Relaxed point defects in RhZr2Te6 (R-3m)

Each is one defect in a periodic cell, named by the atoms that it adds and removes. Nearby atoms may have rearranged, and its site needn't be the most stable one. Unless it was free, the lattice is the bulk crystal's, which may come from another functional.

One Zr vacancy (Rh7Te42Zr13), relaxed in r2SCAN:
62
Lattice="-2.0039 10.4125 0 -8.0155 -6.9416 0 -18.0349 -12.7263 19.6645" pbc="T T T"
Rh -6.009 -3.477 0.084
Rh -8.063 0.01 0.111
Rh -4.018 -0.027 0.077
Rh -6.013 3.413 0.109
Rh -9.994 3.485 0.117
Rh -4.027 6.933 0.08
Rh -2.009 3.459 0.196
Te -7.975 -4.631 1.443
Te -1.989 -1.182 1.388
Te -10.059 -1.136 1.438
Te -6.025 -1.144 1.387
Te -8.023 2.302 1.434
Te -4.03 2.25 1.438
Te -6.04 5.753 1.388
Te -12.009 -9.246 4.53
Te -10.018 -5.774 4.534
Te -12.007 -2.295 4.533
Te -8.006 -2.312 4.534
Te -10.049 1.139 4.516
Te -5.95 1.149 4.505
Te -8.02 4.678 4.516
Zr -14.031 -8.026 6.303
Zr -8.007 -4.687 6.331
Zr -12.075 -4.584 6.325
Zr -14.068 -1.19 6.306
Zr -9.949 -1.107 6.328
Zr -11.955 2.306 6.312
Te -14.025 -10.391 8.049
Te -16.008 -6.895 7.981
Te -14.049 -3.468 7.983
Te -9.998 3.464 7.994
Te -12.007 -6.927 8.05
Te -10.015 -3.458 8.052
Te -12.021 -0.002 8.051
Te -18.031 -12.728 11.493
Te -16.034 -9.248 11.491
Te -18.037 -5.782 11.495
Te -14.031 -5.783 11.493
Te -16.033 -2.313 11.495
Te -12.031 -2.316 11.491
Te -14.029 1.158 11.499
Zr -20.039 -11.57 13.248
Zr -16.032 -11.565 13.248
Zr -18.041 -8.099 13.247
Zr -14.031 -8.095 13.251
Zr -20.039 -4.627 13.253
Zr -16.032 -4.627 13.251
Zr -14.03 -1.159 13.253
Te -20.041 -13.883 15.036
Te -22.043 -10.414 15.036
Te -18.037 -10.412 15.035
Te -20.041 -6.943 15.037
Te -16.036 -6.942 15.035
Te -18.035 -3.468 15.037
Te -16.033 0.001 15.036
Te -22.05 -15.055 18.418
Te -24.072 -11.605 18.453
Te -20.035 -11.556 18.489
Te -26.03 -8.114 18.459
Te -22.033 -8.134 18.49
Te -18.068 -8.111 18.49
Te -20.06 -4.611 18.456
